PbZn7O8 (P3m1)

This crystal was built from CaZn7O8 (P3m1; itself a constructed crystal) by replacing Ca by Pb.

How was it computed?
r2SCAN: meta-GGA DFT (VASP), gave the structure
HSE06: hybrid DFT (VASP), at the r2SCAN geometry
PBEsol: plane-wave DFT (VASP), relaxed for itself

Computing times, on virtual CPUs of a shared Intel Xeon server
Method | k-points | One run
r2SCAN (VASP) | 5×5×5 | not given
r2SCAN (GPAW) | 5×5×5 | 41 min on 8 CPUs
PBEsol (VASP) | 5×5×5 | not given
MS0 (VASP) | 5×5×5 | not given
r2SCAN+rVV10 (VASP) | 5×5×5 | not given
CAM-B3LYP (VASP) | 3×3×3 | not given
HSE06 (VASP) | 3×3×3 | not given
One run is the wall time to compute the 16-atom cell from scratch, at fixed geometry with those k-points, plus any analysis of its bands, orbitals and charges, which differs between methods. Semilocal runs correct the energies, forces and stresses of HSE06 (VASP) for a coarse k-mesh, and a single run's time leaves them out.

Spin-orbit coupling is left out of the properties listed below, though the crystal holds Pb. The HSE06 k-mesh is coarse, which can put its gap about 0.05 eV off.

Where are the atoms?
The crystal is trigonal, P3m1 (No. 156), with a = 6.619 Å, c = 5.385 Å. Its sites are O 1a (0, 0, 0.501), 1b (1/3, 2/3, 0.869), 3d (0.0030, 0.5015, 0.366), 3d (0.3723, 0.1861, 0.859); Pb 1a (0, 0, 0.000); Zn 1b (1/3, 2/3, 0.493), 3d (0.0025, 0.5012, 0.995), 3d (0.3448, 0.1724, 0.494). Zn has 4 O at 1.96 to 2.02 Å; Pb has 5 O at 2.26 to 2.70 Å.

What does the calculation predict?
Property | r2SCAN | HSE06 | PBEsol
Band gap (eV) | 1.62 | 2.41 | 1.16
Formation energy (eV/atom) | −1.538 | n/a | −1.383
Volume per atom (Å³) | 12.77 | n/a | 12.70
Harmonic-mean electron mass (m_e) | 0.633 | n/a | 0.636
Harmonic-mean hole mass (m_e) | 2.61 | n/a | 2.31

In r2SCAN the gap is indirect; the valence edge is mainly O p. CAM-B3LYP typically makes a semiconductor's gap 2.5 eV too wide. The hybrid CAM-B3LYP in the program VASP disagrees on the band gap, giving 5.29 eV.

What is known of its stability?
At 0 K, the machine-learned potential MACE-MPA-0+D3(BJ) finds no imaginary vibration in a supercell of 32 atoms.